Relaxed crystal structures

YOI (R-3m), relaxed in HSE06+D3:
{"group": "R-3m", "cell": {"a": 3.856, "c": 31.227}, "sites": [["Y", "6c", 0, 0, 0.3778], ["O", "6c", 0, 0, 0.3061], ["I", "6c", 0, 0, 0.1135]]}

Li3YI6 (C2/m), relaxed in HSE06+D3:
{"group": "C2/m", "cell": {"a": 7.233, "b": 12.441, "c": 7.219, "beta": 109.72}, "sites": [["Y", "2a", 0, 0, 0], ["Li", "4g", 0, 0.3398, 0], ["Li", "2d", 0, 0.5, 0.5], ["I", "4i", 0.2521, 0, 0.7468], ["I", "8j", 0.2592, 0.169, 0.2515]]}

LaYO2I2 (Pmma), relaxed in HSE06+D3:
{"group": "Pmma", "cell": {"a": 5.651, "b": 5.663, "c": 8.888}, "sites": [["Y", "2e", 0.25, 0, 0.1167], ["La", "2f", 0.25, 0.5, 0.8625], ["O", "4g", 0, 0.2416, 0], ["I", "2e", 0.25, 0, 0.6609], ["I", "2f", 0.25, 0.5, 0.3359]]}

NaYI2F2 (Pmma), relaxed in HSE06+D3:
{"group": "Pmma", "cell": {"a": 5.448, "b": 5.585, "c": 8.764}, "sites": [["Y", "2e", 0.25, 0, 0.1448], ["Na", "2f", 0.25, 0.5, 0.8599], ["F", "4g", 0, 0.2256, 0], ["I", "2e", 0.25, 0, 0.6664], ["I", "2f", 0.25, 0.5, 0.3206]]}

LuYO2I2 (Pmma), relaxed in HSE06+D3:
{"group": "Pmma", "cell": {"a": 5.448, "b": 5.448, "c": 8.91}, "sites": [["Y", "2e", 0.25, 0, 0.1232], ["Lu", "2f", 0.25, 0.5, 0.8819], ["O", "4g", 0, 0.2523, 0], ["I", "2e", 0.25, 0, 0.6705], ["I", "2f", 0.25, 0.5, 0.3306]]}

LaYO2I2 (P21/m), relaxed in HSE06+D3:
{"group": "P2_1/m", "cell": {"a": 8.011, "b": 3.992, "c": 8.843, "beta": 90.01}, "sites": [["Y", "2e", 0.8761, 0.25, 0.1173], ["La", "2e", 0.3743, 0.25, 0.1388], ["O", "2e", 0.1199, 0.25, 0.9986], ["O", "2e", 0.6306, 0.25, 0.0012], ["I", "2e", 0.8873, 0.25, 0.6642], ["I", "2e", 0.3633, 0.25, 0.6614]]}

Cs2NaYI6 (Fm-3m), relaxed in HSE06+D3:
{"group": "Fm-3m", "cell": {"a": 12.007}, "sites": [["Y", "4a", 0, 0, 0], ["Na", "4b", 0.5, 0.5, 0.5], ["Cs", "8c", 0.25, 0.25, 0.25], ["I", "24e", 0.2474, 0, 0]]}
